Relaxed structures: In0.375Ga0.625As/AlAs on In0.25Al0.75As(001)

Each layer is strained to the substrate's lattice, and an alloy is one quasirandom cell.

A superlattice of the two layers (Al24As48Ga15In9), relaxed in r2SCAN:
96
Lattice="8.1614 0 0 0 8.1614 0 0 0 34.2618" pbc="T T T"
Ga 0 4.125 0.685
Ga 4.081 4.118 0.685
In 0 8.129 0.746
Ga 4.081 8.115 0.703
As 2.043 4.171 2.075
As 6.118 4.171 2.075
As 2.159 8.063 2.204
As 6.002 8.063 2.204
In 2.085 2.077 3.633
In 6.077 2.077 3.633
Ga 2.079 6.075 3.626
Ga 6.083 6.075 3.626
As 0 6.113 4.969
As 4.081 6.008 5.095
As 0 2.031 5.151
As 4.081 2.145 5.28
In 0 4.12 6.665
Ga 4.081 4.119 6.68
In 0 8.107 6.671
In 4.081 8.115 6.674
As 2.142 4.1 8.172
As 6.019 4.1 8.172
As 2.041 8.154 8.289
As 6.12 8.154 8.289
Ga 2.076 2.082 9.612
Ga 6.085 2.082 9.612
Ga 2.077 6.091 9.607
Ga 6.085 6.091 9.607
As 0 6.015 10.913
As 0 2.159 10.959
As 4.081 6.119 11.033
As 4.081 2.046 11.08
Ga 0 4.12 12.435
In 0 8.14 12.408
Ga 4.081 4.115 12.455
Ga 4.081 8.13 12.456
As 2.037 4.17 13.837
As 6.125 4.17 13.837
As 2.124 8.074 13.913
As 6.038 8.074 13.913
In 2.057 2.061 15.374
In 6.105 2.061 15.374
Ga 2.056 6.103 15.358
Ga 6.106 6.103 15.358
As 0 6.118 16.765
As 4.081 6.1 16.797
As 0 2.041 16.955
As 4.081 2.052 16.991
Al 0 4.119 18.24
Al 0 8.12 18.234
Al 4.081 8.117 18.244
Al 4.081 4.12 18.275
As 2.032 4.107 19.645
As 6.13 4.107 19.645
As 2.038 8.132 19.632
As 6.124 8.132 19.632
Al 2.037 2.037 21.003
Al 6.124 2.037 21.003
Al 2.037 6.122 21.053
Al 6.124 6.122 21.053
As 0 2.038 22.402
As 4.081 2.039 22.398
As 0 6.122 22.438
As 4.081 6.121 22.432
Al 0 0.006 23.807
Al 4.081 0.006 23.805
Al 0 4.073 23.807
Al 4.081 4.073 23.806
As 2.039 0.002 25.194
As 6.122 0.002 25.194
As 2.04 4.077 25.198
As 6.121 4.077 25.198
Al 2.038 2.037 26.584
Al 6.123 2.037 26.584
Al 2.038 6.123 26.585
Al 6.123 6.123 26.585
As 0 2.038 27.975
As 4.081 2.031 27.962
As 0 6.122 27.985
As 4.081 6.129 27.973
Al 4.081 4.073 29.336
Al 0 0.007 29.375
Al 4.081 0.007 29.372
Al 0 4.073 29.368
As 2.059 4.067 30.736
As 6.102 4.067 30.736
As 2.041 0.014 30.768
As 6.12 0.014 30.768
Al 2.054 6.107 32.113
Al 6.107 6.107 32.113
Al 2.055 2.055 32.169
Al 6.106 2.055 32.168
As 0 6.045 33.442
As 0 2.125 33.525
As 4.081 6.121 33.51
As 4.081 2.034 33.595
